Relaxed surfaces of YCuW2Ba4O12 (R-3m)

Miller indices refer to the conventional cell with roughly a = 5.9 Å, c = 28.9 Å. A slab's termination, or an adsorbate's site, needn't be the most stable one. Unless it was free, the lattice is the bulk crystal's, which may come from another functional.

A (11-20) slab (16 Ba, 4 Cu, 48 O, 8 W and 4 Y atoms), relaxed in r2SCAN:
80
Lattice="10.1749 0 0 3.3916 9.6343 0 0 0 27.3424" pbc="T T F"
O 7.671 3.599 8.04
O 5.895 6.035 8.04
O 9.243 1.189 8.091
O 4.323 8.445 8.091
W 8.466 2.435 9.142
W 5.101 7.2 9.142
Ba 1.454 1.165 9.297
O 6.782 1.319 9.266
O 6.784 8.316 9.266
Ba 12.112 8.469 9.297
Y 5.087 0 9.372
Ba 5.267 3.825 9.416
Ba 8.3 5.809 9.416
O 10.025 3.423 9.471
O 3.542 6.212 9.471
Cu 1.696 4.817 10.06
O 2.753 3.377 10.555
O 10.813 6.257 10.555
O 4.123 1.212 10.739
O 7.641 3.467 10.738
O 5.925 6.167 10.738
O 9.444 8.422 10.739
O 9.161 1.176 10.752
O 4.406 8.458 10.752
Ba 6.808 1.358 12.141
W 3.346 2.473 12.14
W 10.221 7.161 12.14
Ba 6.758 8.276 12.141
O 1.727 1.398 12.164
O 4.958 3.459 12.164
Ba 9.985 3.605 12.226
Cu 6.783 4.817 12.186
Ba 3.582 6.029 12.226
O 8.608 6.175 12.164
O 11.839 8.237 12.164
Y 0 0 12.272
O 2.578 3.621 13.372
O 10.989 6.013 13.372
O 4.095 1.273 13.463
O 9.471 8.361 13.463
O 9.183 1.273 13.879
O 4.384 8.361 13.879
O 7.665 3.621 13.97
O 5.901 6.013 13.97
Y 5.087 0 15.07
Ba 4.897 3.605 15.117
Ba 8.669 6.029 15.117
Ba 1.721 1.358 15.202
O 6.815 1.398 15.178
W 8.433 2.473 15.203
O 10.046 3.459 15.178
Cu 1.696 4.817 15.156
O 3.521 6.175 15.178
W 5.133 7.161 15.203
O 6.752 8.237 15.178
Ba 11.846 8.276 15.202
O 4.073 1.176 16.591
O 9.21 1.212 16.603
O 2.554 3.467 16.605
O 11.013 6.167 16.605
O 4.356 8.422 16.603
O 9.493 8.458 16.591
O 7.841 3.377 16.787
O 5.726 6.257 16.787
Cu 6.783 4.817 17.282
O 4.938 3.423 17.871
Ba 10.354 3.825 17.926
Ba 3.212 5.809 17.926
O 8.629 6.212 17.871
Y 0 0 17.97
Ba 6.542 1.165 18.045
Ba 7.025 8.469 18.045
O 1.695 1.319 18.076
O 11.872 8.316 18.076
W 3.378 2.435 18.2
W 10.188 7.2 18.2
O 4.156 1.189 19.252
O 2.584 3.599 19.302
O 10.983 6.035 19.302
O 9.411 8.445 19.252

A (11-20) slab (16 Ba, 4 Cu, 48 O, 8 W and 4 Y atoms), relaxed in r2SCAN:
80
Lattice="10.1749 0 0 3.3916 9.6343 0 0 0 27.756" pbc="T T F"
O 9.028 1.548 8.29
O 2.595 3.497 8.275
O 10.972 6.137 8.275
O 4.539 8.086 8.29
Ba 10.107 3.591 8.986
Ba 3.459 6.043 8.986
Y 0 0 9.213
Ba 6.871 1.316 9.43
Ba 6.695 8.318 9.43
O 4.976 3.297 9.484
O 8.59 6.337 9.484
O 1.796 1.37 9.61
O 11.77 8.264 9.61
W 3.255 2.622 9.702
W 10.311 7.012 9.702
Cu 6.783 4.817 10.325
O 4.143 1.102 10.59
O 9.424 8.532 10.59
O 7.91 3.438 10.834
O 5.657 6.196 10.834
O 2.69 3.601 11.095
O 10.877 6.033 11.095
O 9.261 1.115 11.198
O 4.306 8.519 11.198
Y 5.087 0 12.283
O 6.827 1.386 12.356
W 8.532 2.413 12.351
W 5.035 7.221 12.351
O 6.74 8.248 12.356
Ba 1.636 1.234 12.45
O 10.109 3.407 12.466
O 3.458 6.228 12.466
Ba 11.931 8.401 12.45
Ba 5.057 3.67 12.567
Cu 1.696 4.817 12.581
Ba 8.509 5.964 12.567
O 7.688 3.578 13.626
O 5.879 6.057 13.626
O 4.078 1.287 13.868
O 9.166 1.287 13.888
O 4.401 8.347 13.888
O 9.488 8.347 13.868
O 2.6 3.578 14.13
O 10.966 6.057 14.13
Ba 10.145 3.67 15.19
Cu 6.783 4.817 15.175
Ba 3.422 5.964 15.19
Ba 6.724 1.234 15.306
O 5.021 3.407 15.29
O 8.545 6.228 15.29
Ba 6.843 8.401 15.306
O 1.739 1.386 15.4
W 3.444 2.413 15.405
W 10.122 7.221 15.405
O 11.827 8.248 15.4
Y 0 0 15.473
O 4.174 1.115 16.559
O 9.393 8.519 16.559
O 7.778 3.601 16.661
O 5.789 6.033 16.661
O 2.823 3.438 16.922
O 10.744 6.196 16.922
O 9.23 1.102 17.166
O 4.337 8.532 17.166
Cu 1.696 4.817 17.431
O 6.884 1.37 18.146
W 8.343 2.622 18.054
W 5.224 7.012 18.054
O 6.683 8.264 18.146
Ba 1.784 1.316 18.326
O 10.064 3.297 18.272
O 3.503 6.337 18.272
Ba 11.783 8.318 18.326
Y 5.087 0 18.543
Ba 5.02 3.591 18.77
Ba 8.547 6.043 18.77
O 3.94 1.548 19.466
O 7.682 3.497 19.481
O 5.884 6.137 19.481
O 9.626 8.086 19.466

A (21-31) slab (24 Ba, 6 Cu, 72 O, 12 W and 6 Y atoms), relaxed in r2SCAN with the first 52 atoms held:
120
Lattice="10.2139 0 0 -5.0681 14.693 0 0 0 29.0289" pbc="T T F"
Ba 5.035 11.132 12.141
O -0.104 11.244 12.118
O 2.489 3.753 12.253
Cu 1.728 9.991 12.373
O 6.035 1.536 12.494
O 3.561 8.738 12.629
Ba -1.579 8.85 12.606
O 0.914 1.572 12.698
W 5.058 7.617 12.858
O -0.89 13.703 13.01
Ba 1.786 6.488 13.088
O 6.707 6.548 13.076
O 4.232 13.749 13.211
Y -1.689 5.289 13.333
O -2.465 11.522 13.454
O 0.128 4.03 13.59
Ba 5.049 4.09 13.577
O 2.657 11.568 13.656
W 1.777 2.962 13.808
O 3.274 1.841 14.036
O 5.922 9.006 13.968
Ba 8.414 1.728 14.059
O 0.8 9.042 14.171
Cu 5.107 0.587 14.292
O 4.346 6.825 14.413
O 1.871 14.027 14.548
Ba -3.268 14.14 14.525
O -0.776 6.861 14.616
W 3.369 12.906 14.777
O 2.489 4.299 14.928
Ba 0.097 11.777 15.007
O 5.017 11.837 14.995
O 7.611 4.345 15.13
Y -3.379 10.578 15.251
O 0.914 2.118 15.373
O -1.561 9.32 15.508
Ba 3.36 9.379 15.496
O 6.035 2.164 15.575
W 0.088 8.251 15.726
O 4.232 14.295 15.886
Ba 6.724 7.017 15.978
O 1.585 7.13 15.955
O -0.89 14.331 16.09
Cu 3.418 5.876 16.211
O 2.657 12.114 16.331
Ba 0.111 4.736 16.443
O 5.25 4.623 16.466
O -2.465 12.15 16.535
W 6.748 3.502 16.695
O 0.8 9.588 16.847
Ba 3.475 2.373 16.925
O 8.396 2.433 16.913
O 3.326 12.855 7.816
O 2.558 10.296 8.225
O 0.838 7.903 8.531
O 5.126 10.548 9.004
W 3.578 11.61 8.983
O -0.833 5.649 9.069
Ba 0.24 10.462 9.406
O 7.69 3.272 9.56
Y 6.908 9.47 9.629
O -1.598 8.188 9.753
Ba 3.145 8.217 9.833
O 5.997 0.971 9.919
W 0.084 6.982 9.869
Ba 6.962 5.677 10.236
O 1.618 5.945 10.319
O 4.324 12.912 10.318
O -0.841 13.105 10.356
O 2.447 11.261 10.525
Ba -0.123 3.659 10.691
W 6.781 2.312 10.806
O 5.217 3.495 10.765
Cu 3.578 4.654 10.815
O -2.485 10.92 10.823
O 0.807 8.433 11.144
O 8.446 1.296 11.237
O 5.883 8.468 11.186
Ba 3.702 1.126 11.309
Y 5.076 14.58 11.42
O -0.799 6.27 11.619
Ba 1.677 13.565 11.594
O 4.351 6.321 11.692
O -3.215 13.514 11.731
W -1.598 12.397 11.847
O 7.588 3.763 12.139
O 5.959 9.586 17.011
Y 0.046 1.14 17.151
Ba 1.676 14.658 17.27
O -0.748 7.444 17.428
O 4.365 7.472 17.443
O 1.946 0.032 17.454
W -1.528 13.5 17.713
Cu 1.689 11.104 17.847
O -0.023 12.339 17.85
O 7.583 4.91 17.895
Ba 5.127 12.354 18
O 2.413 4.935 18.052
O 6.14 2.704 18.333
O 0.86 2.805 18.342
O 3.473 9.967 18.294
Ba -1.92 10.161 18.364
Ba 1.927 7.506 18.711
W 5.007 8.921 18.714
O 4.342 0.158 18.784
O 6.741 7.714 18.913
O 9.486 0.311 19.049
Y -1.736 6.45 18.975
O -2.539 12.784 19.108
Ba 4.795 5.457 19.171
O -0.01 5.195 19.438
Cu 4.793 1.944 19.467
O 5.918 10.259 19.541
Ba 8.723 2.706 19.666
W 1.669 4.113 19.743
O 3.216 2.963 19.802
O 4.253 7.949 20.034
Ba 1.756 0.628 20.099
O 2.424 5.47 20.637
O 0.766 3.045 20.948

A (12-38) slab (24 Ba, 6 Cu, 72 O, 12 W and 6 Y atoms), relaxed in r2SCAN with the first 48 atoms held:
120
Lattice="11.7828 0 0 -5.8577 14.3964 0 0 0 27.4293" pbc="T T F"
O 1.42 1.304 11.958
O 4.572 1.303 11.957
O 7.299 1.299 11.951
O 10.476 1.308 11.964
O -1.508 8.333 12.078
O 1.643 8.332 12.077
O 4.37 8.328 12.07
O 7.547 8.338 12.084
O 0.059 3.535 12.747
O 5.938 3.53 12.74
Ba 8.837 3.596 12.832
W 8.845 7.195 12.832
Ba -2.957 10.782 12.816
Y 2.996 0.021 12.866
Cu 8.888 0.021 12.866
Ba 3.092 3.655 12.916
W 3.072 7.243 12.9
Ba 3.08 10.842 12.9
O 0.075 10.902 12.985
O 5.98 10.907 12.992
O 4.37 6.1 13.648
O -1.508 6.105 13.655
O 1.643 6.104 13.654
O 7.547 6.109 13.662
O -4.437 13.134 13.775
O -1.286 13.134 13.774
O 1.441 13.129 13.767
O 4.618 13.139 13.781
O -2.87 8.336 14.444
O 3.009 8.331 14.437
Ba -0.029 1.187 14.513
Ba 5.909 8.397 14.53
W 5.917 11.996 14.529
Ba 6.009 1.246 14.597
Y 0.067 4.822 14.563
Cu 5.959 4.822 14.563
Ba 0.163 8.456 14.614
W 0.143 12.044 14.597
O 3.004 1.307 14.682
O 8.909 1.312 14.69
O 1.441 10.901 15.345
O -4.437 10.906 15.353
O -1.286 10.905 15.352
O 4.618 10.911 15.359
O 1.643 3.538 15.471
O 4.37 3.534 15.465
O 7.547 3.544 15.479
O 10.274 3.539 15.472
O 3.123 10.566 7.92
Ba 2.263 7.936 8.104
O -2.888 10.458 8.189
O -3.066 13.192 8.387
O 1.376 5.816 8.667
O 4.352 6.511 8.915
O 3.293 13.278 9.074
Ba -2.515 8.223 9.306
Y 3.089 4.946 9.413
O -0.115 8.324 9.425
W 3.149 11.535 9.376
W -2.946 11.742 9.427
Ba 3.01 1.102 9.551
O 0.063 1.187 9.692
O 5.952 1.184 9.711
Ba 8.903 1.412 9.661
Cu 8.928 4.611 10.123
O -1.278 3.535 10.309
O 4.535 3.451 10.347
O 7.316 3.546 10.327
O -1.438 11.097 10.345
O -4.405 11.159 10.326
O 1.531 3.425 10.433
O 1.679 11.219 10.394
O 4.486 11.068 10.453
Ba 0.189 5.982 10.943
Ba 5.809 6.106 11.033
O -2.819 13.234 10.999
W 0.083 2.425 11.067
W 5.956 2.448 11.103
Y 0.114 9.581 11.097
O 8.865 6.195 11.184
Ba 5.979 13.317 11.208
Ba 0.042 13.357 11.272
O 2.989 5.981 11.407
Cu 5.942 9.501 11.524
Cu 3.046 9.737 15.905
O 5.999 13.257 16.022
Ba 3.01 5.922 16.221
Ba 8.947 5.881 16.157
O 0.124 13.044 16.245
W 8.89 2.394 16.326
Y -2.908 9.657 16.333
W 2.981 2.418 16.362
O 0.024 6.004 16.43
Ba 3.18 13.133 16.397
Ba -2.983 13.257 16.486
O 1.533 1.417 16.997
O 7.31 8.02 17.036
O 4.503 8.17 16.977
O 4.342 1.307 17.12
O 7.531 1.296 17.102
O 10.311 1.391 17.082
O -1.357 8.142 17.085
O 1.611 8.08 17.103
Cu 5.918 0.231 17.306
O 3 3.655 17.738
O 8.894 3.658 17.718
Ba 5.944 3.43 17.768
Ba 0.053 3.74 17.879
W 0.152 7.496 18.002
O -2.679 10.915 18.005
Y 5.9 14.293 18.016
W 5.84 7.703 18.053
Ba -0.279 11.016 18.123
O 5.696 5.96 18.355
O 4.637 12.728 18.514
O -4.17 13.423 18.762
O 0.272 6.046 19.042
O 0.094 8.78 19.24
Ba 6.725 11.303 19.325
O 5.866 8.673 19.509

A (12-38) slab (24 Ba, 6 Cu, 72 O, 12 W and 6 Y atoms), relaxed in r2SCAN with the first 52 atoms held:
120
Lattice="11.7828 0 0 -5.8577 14.3964 0 0 0 27.5766" pbc="T T F"
Ba 8.758 1.166 12.041
O 0.013 8.311 11.964
O 5.917 8.316 11.972
Ba 3.013 1.226 12.125
Cu 2.963 4.801 12.091
Y 8.854 4.801 12.091
Ba -2.833 8.436 12.141
Ba 2.912 8.376 12.057
W -2.853 12.023 12.125
W 2.92 11.975 12.057
O 0.008 1.286 12.21
O 5.913 1.291 12.217
O -4.282 10.885 12.879
O -1.555 10.88 12.873
O 1.622 10.89 12.887
O 4.349 10.886 12.88
O -1.353 3.518 12.999
O 1.374 3.513 12.992
O 4.551 3.523 13.006
O 7.278 3.518 13
Ba 5.829 5.967 13.738
O -2.916 13.112 13.662
O 2.988 13.117 13.669
W 0.076 2.428 13.822
W 5.849 2.38 13.754
Ba 0.084 6.027 13.822
Cu 0.034 9.602 13.788
Y 5.925 9.602 13.788
Ba -0.017 13.177 13.755
Ba 6.021 13.237 13.839
O 2.984 6.093 13.915
O 8.862 6.087 13.907
O 1.374 1.285 14.57
O 4.551 1.295 14.584
O 7.278 1.29 14.578
O 10.43 1.29 14.577
O -1.555 8.314 14.69
O 1.622 8.324 14.704
O 4.349 8.32 14.697
O 7.501 8.319 14.696
O 0.013 3.516 15.359
O 5.917 3.522 15.367
Ba 2.9 10.769 15.435
Cu 2.963 0.007 15.486
Y 8.854 0.007 15.486
Ba 2.912 3.582 15.452
Ba 8.95 3.642 15.536
W -2.853 7.229 15.52
W 2.92 7.181 15.452
Ba -2.845 10.828 15.519
O 0.055 10.894 15.612
O 5.933 10.889 15.605
O 1.841 3.458 7.721
O 3.469 0.694 8.2
O 4.459 3.249 8.302
W 2.891 2.39 8.68
Ba 3.101 5.742 8.722
O 6.07 6.039 8.84
Y -2.937 9.591 8.828
Ba 8.916 5.766 8.855
O -0.157 6.043 8.898
Cu 2.939 8.996 9.207
O -1.47 8.373 9.547
O 4.644 8.357 9.483
O 7.305 8.431 9.509
O 1.185 8.506 9.461
O 1.29 1.496 9.554
Cu -1.92 14.006 9.557
O 8.825 3.655 10.203
W 0.062 7.226 10.312
W 5.905 7.164 10.277
O 3.003 3.249 10.367
Ba 5.894 3.591 10.453
Ba 0.151 3.742 10.51
O -2.972 10.827 10.462
Y -5.732 14.394 10.519
Ba 5.755 10.691 10.563
Ba 0.159 10.79 10.639
O 3.026 10.759 10.57
O 4.559 6.098 11.034
O 1.504 6.191 10.959
O 7.352 6.206 11.127
O -1.641 13.064 11.104
O -1.339 6.16 11.199
O 4.395 13.128 11.194
O 1.649 13.045 11.293
O -4.336 13.075 11.289
O 4.439 6.018 16.113
O -1.529 6.109 16.131
O 1.423 13.09 16.238
O 1.677 6.02 16.33
O 7.48 5.985 16.256
O 4.588 13.144 16.251
O -4.489 13.234 16.33
O -1.36 13.238 16.332
O 3.098 8.231 16.95
O -2.964 8.332 16.973
Y 5.788 4.82 17.081
Ba -0.009 8.538 17.084
Ba 5.911 1.073 17.214
O 8.812 1.346 17.199
O 2.684 1.648 17.151
Ba 5.901 8.718 17.184
Ba -0.064 1.178 17.273
W 0.024 11.976 17.25
W 5.963 12.088 17.293
O 4.561 10.996 17.846
O 4.582 3.305 17.888
Cu 1.975 5.155 17.93
O 1.394 10.922 17.887
O -4.46 11.033 17.906
O -1.388 11.011 17.893
O 0.176 13.243 18.603
Ba 2.954 12.924 18.683
Ba -2.857 13.209 18.673
O 5.799 13.293 18.66
W 2.947 2.391 18.84
O 2.504 4.138 19.317
O 1.4 1.654 19.384
O 4.091 1.289 19.652

A (21-37) slab (24 Ba, 6 Cu, 72 O, 12 W and 6 Y atoms), relaxed in r2SCAN with the first 45 atoms held:
120
Lattice="13.166 0 0 -3.992 12.5462 0 0 0 26.0874" pbc="T T F"
O 1.299 10.595 11.147
Ba 7.949 10.691 11.123
O 3.422 4.471 11.215
Cu 5.272 0.271 11.386
Ba 11.77 2.396 11.649
O 5.254 2.493 11.626
O 3.131 8.616 11.558
O 9.794 8.606 11.748
W 5.31 4.369 11.792
O 0.709 0.218 11.902
O 5.25 6.331 12.025
O 7.395 0.19 12.08
Ba -1.386 6.514 12.07
Y 5.242 8.545 12.258
O 7.081 4.353 12.436
Ba -1.296 10.575 12.445
O 5.235 10.758 12.491
O 0.602 4.325 12.613
W 9.166 0.174 12.724
O 0.69 8.483 12.767
Ba 2.707 2.147 12.866
O 9.223 2.05 12.89
O 7.354 8.473 12.958
Cu 9.204 4.272 13.129
O 11.054 0.072 13.301
Ba 2.535 6.398 13.392
O 9.185 6.494 13.369
O 4.552 0.061 13.491
W 9.242 8.371 13.535
O 4.64 4.22 13.645
O 11.327 4.192 13.823
O 9.181 10.333 13.768
Ba 2.546 10.516 13.813
Y 0 0 14.001
Ba 6.628 2.03 14.189
O -0.007 2.214 14.234
O -2.153 8.354 14.179
O 4.534 8.327 14.357
W -0.068 4.176 14.467
O 4.622 12.485 14.51
O -0.011 6.052 14.633
Ba 6.639 6.148 14.609
O -1.88 12.474 14.701
Cu -0.03 8.274 14.873
O 1.82 4.073 15.044
O 6.833 7.643 7.158
O 11.046 5.68 7.719
Cu 7.761 6.14 7.739
O 6.84 10.619 8.092
Ba 0.21 6.784 8.199
O 8.557 0.464 8.344
O 2.13 0.553 8.352
W 7.188 8.894 8.42
O 2.112 5.196 8.546
O 8.691 4.846 8.597
Y 10.538 0.503 8.683
O 10.61 2.774 8.833
Ba -0.04 11.225 8.861
W 10.551 4.582 9.038
O 8.872 8.767 8.972
O 1.896 8.828 9.138
Ba 3.896 2.405 9.175
O 5.646 0.509 9.34
Ba 3.856 6.616 9.481
O 12.609 0.364 9.573
O -0.843 4.802 9.784
Cu -2.476 8.966 9.84
Ba 3.553 11.218 9.768
Ba 7.595 2.253 9.939
O 6.183 8.548 9.9
W 1.297 0.358 9.974
O 5.821 4.637 9.994
O -2.63 11.002 9.957
O 1.318 2.294 10.301
O -0.585 8.675 10.262
Y 1.299 4.473 10.425
O 3.064 0.322 10.806
O 9.93 0.263 10.821
O 10.03 4.914 10.804
O 1.284 6.747 10.814
Ba 7.931 6.345 10.92
W 1.268 8.697 10.955
Ba 6.435 10.228 14.932
O 0.056 10.54 15.087
O 8.325 3.67 15.294
W 0.007 12.433 15.32
O 3.881 1.827 15.413
O 8.457 8.241 15.362
O 2.227 8.305 15.447
Ba 10.458 2.213 15.506
Y 3.933 4.033 15.857
O 3.905 6.257 15.962
O 1.738 12.522 16.029
O 8.194 12.402 16.174
O -0.57 3.929 16.255
Ba 10.792 6.241 16.286
W 3.926 8.121 16.317
O 6.057 3.713 16.372
O 3.855 10.132 16.4
Ba -2.234 9.886 16.522
O 5.772 8.222 16.677
Ba 1.406 1.849 16.866
O -0.338 8.076 16.898
W 7.896 4.017 17.121
Ba 1.275 6.127 17.121
O -0.702 12.236 17.115
Cu 4.752 11.472 17.208
O 7.635 5.819 17.322
O 9.689 3.958 17.393
Ba 1.335 9.972 17.387
Y 7.886 8.016 17.545
O 3.145 3.336 17.733
O 9.874 8.003 17.826
O 9.923 0.138 17.941
O 3.103 7.964 17.928
W 7.631 12.065 17.857
Ba 5.115 1.783 18.043
O 7.788 10.299 18.073
O 7.441 2.868 18.409
O 12.709 0.428 18.867
